Relaxed point defects in SrBe2As2 (I4/mmm)

Each is one defect in a periodic cell, named by the atoms that it adds and removes. Nearby atoms may have rearranged, and its site needn't be the most stable one. Unless it was free, the lattice is the bulk crystal's, which may come from another functional.

Be in place of one As atom (As23Be25Sr12, charge -2, atomic moments summing to 0.4 μB), loosely relaxed in r2SCAN:
60
Lattice="7.5834 -7.5834 0 9.4793 1.8959 -6.439 9.4793 1.8959 6.439" pbc="T T T"
Sr 9.481 1.887 -6.293
As 15.143 -3.776 -4.565
As 11.351 0.02 -4.503
Be 13.247 -3.809 -3.263
Be 15.185 -1.871 -3.265
Be 11.351 -1.919 -3.244
Be 13.293 0.03 -3.24
Be 15.335 -5.676 -3.033
Be 17.054 -3.955 -3.028
Be 9.467 0.134 -2.974
Be 11.248 1.911 -2.973
As 9.457 -5.73 -1.88
As 13.219 -5.69 -1.9
As 9.474 -1.99 -1.882
As 5.684 -1.905 -1.896
As 13.283 -1.898 -1.911
As 20.872 -1.883 -1.895
As 17.071 -1.83 -1.898
As 13.375 1.91 -1.875
As 17.114 1.928 -1.882
Be 9.487 1.894 -1.837
Sr 15.195 -3.832 -0.164
Sr 18.935 -3.83 -0.177
Sr 7.613 0.028 -0.175
Sr 11.34 0.052 -0.189
Sr 11.385 -3.797 0.006
Sr 15.165 0.008 0.005
Sr 7.591 -3.816 0.071
Sr 22.785 -3.815 0.071
Sr 3.792 0.022 0.059
Sr 18.941 0.017 0.064
As 13.293 -5.671 1.846
As 17.055 -5.685 1.819
As 5.701 -1.858 1.84
As 9.491 -1.856 1.842
As 13.267 -1.895 1.846
As 17.04 -1.926 1.845
As 20.812 -1.918 1.838
As 13.225 1.879 1.842
As 9.471 -5.684 1.912
As 17.05 1.896 1.906
Be 11.4 -5.694 3.196
Be 15.189 -5.677 3.195
Be 9.476 -3.756 3.187
Be 13.288 -3.785 3.2
Be 17.053 -3.813 3.195
Be 20.817 -3.815 3.197
Be 18.933 -1.952 3.202
Be 7.606 -1.852 3.2
Be 11.382 -1.884 3.202
Be 15.161 -1.911 3.203
Be 5.746 0.027 3.205
Be 9.503 0.027 3.195
Be 13.263 -0.004 3.201
Be 17.07 -0.023 3.191
Be 11.351 1.874 3.194
Be 15.131 1.9 3.183
As 15.177 -3.796 4.564
As 11.388 -0.003 4.57
Sr 13.279 -1.897 6.433

One Sr vacancy (As48Be48Sr23, charge -2), relaxed in r2SCAN:
119
Lattice="11.3751 -7.5834 0 3.7917 -3.7917 -12.878 9.4793 9.4793 6.439" pbc="T T T"
As 9.462 -5.69 -10.993
As 13.258 -5.701 -10.999
As 13.252 -9.458 -10.945
As 5.704 -1.875 -10.942
Be 15.167 -9.477 -9.663
Be 11.371 -5.682 -9.656
Be 15.161 -5.686 -9.662
Be 5.685 -3.79 -9.66
Be 9.476 -3.793 -9.661
Be 13.27 -3.797 -9.665
Be 11.374 -1.886 -9.656
Be 9.485 -0.003 -9.657
Be 13.246 -7.579 -9.632
Be 17.082 -7.581 -9.63
Be 7.587 -5.71 -9.626
Be 7.586 -1.872 -9.627
As 11.36 -7.561 -8.282
As 15.166 -7.571 -8.305
As 7.6 -3.793 -8.302
As 11.381 -3.784 -8.32
As 15.17 -3.787 -8.319
As 18.977 -3.79 -8.32
As 7.61 0.024 -8.284
As 11.384 0.017 -8.318
Sr 5.688 -1.892 -6.455
Sr 13.27 -9.477 -6.438
Sr 9.475 -5.685 -6.42
Sr 13.273 -5.658 -6.437
Sr 17.065 -5.681 -6.439
Sr 9.501 -1.889 -6.434
Sr 17.166 -1.887 -6.445
Sr 21.182 -1.891 -6.441
Sr 13.305 -1.79 -6.442
Sr 9.494 1.908 -6.423
Sr 17.055 1.904 -6.433
Sr 13.271 2.22 -6.435
As 11.376 -7.583 -4.559
As 7.56 -3.764 -4.591
As 11.38 -3.773 -4.584
As 15.195 -3.757 -4.605
As 18.983 -3.79 -4.553
As 3.799 0.002 -4.577
As 15.172 0.026 -4.557
As 18.978 0.004 -4.556
As 7.584 0.006 -4.548
As 11.376 0.021 -4.548
As 11.357 3.776 -4.495
As 15.181 3.777 -4.497
Be 15.166 -5.658 -3.26
Be 9.463 -3.788 -3.251
Be 13.301 -3.787 -3.255
Be 13.273 -7.585 -3.214
Be 11.375 -5.685 -3.223
Be 5.688 -3.789 -3.224
Be 17.072 -3.792 -3.23
Be 3.789 -1.917 -3.25
Be 7.573 -1.895 -3.213
Be 11.368 -1.896 -3.223
Be 15.165 -1.885 -3.234
Be 18.967 -1.894 -3.222
Be 5.68 0 -3.214
Be 9.482 -0.009 -3.203
Be 13.279 0.002 -3.214
Be 17.073 0.001 -3.224
Be 20.857 0.023 -3.186
Be 7.575 1.898 -3.207
Be 11.346 1.893 -3.181
Be 15.184 1.893 -3.185
Be 18.959 1.895 -3.212
Be 9.481 3.764 -3.176
Be 13.272 3.791 -3.214
Be 11.374 5.691 -3.222
As 9.465 -5.671 -1.939
As 13.29 -5.67 -1.941
As 5.669 -1.898 -1.88
As 9.475 -1.92 -1.88
As 13.271 -1.915 -1.888
As 17.063 -1.9 -1.888
As 20.847 -1.896 -1.859
As 5.664 1.896 -1.884
As 13.267 1.879 -1.853
As 13.271 5.689 -1.878
As 9.451 1.863 -1.832
As 17.087 1.869 -1.846
Sr 11.374 -4.115 -0.003
Sr 7.592 -3.8 -0.003
Sr 15.153 -3.804 -0.014
Sr 11.341 -0.103 0.005
Sr 3.464 -0.001 0.004
Sr 7.481 -0.004 0.009
Sr 15.144 -0.003 -0.002
Sr 18.96 0 0.018
Sr 7.582 3.785 0.003
Sr 11.373 3.762 0
Sr 15.172 3.789 -0.016
As 17.036 -1.918 1.847
As 13.286 5.667 1.846
As 13.262 -1.911 1.882
As 5.669 1.896 1.884
As 9.476 1.893 1.883
As 13.266 1.89 1.884
As 17.047 1.898 1.866
As 9.48 5.677 1.869
Be 15.162 -1.891 3.22
Be 13.273 -0.008 3.219
Be 17.06 -0.022 3.191
Be 11.377 1.904 3.228
Be 15.17 1.899 3.224
Be 18.962 1.896 3.224
Be 9.486 3.792 3.226
Be 13.276 3.788 3.22
Be 17.059 3.816 3.19
Be 7.564 5.687 3.194
Be 11.4 5.684 3.196
Be 9.48 7.583 3.226
As 18.943 -0.019 4.505
As 11.395 7.564 4.508
As 11.389 3.806 4.563
As 15.185 3.796 4.556
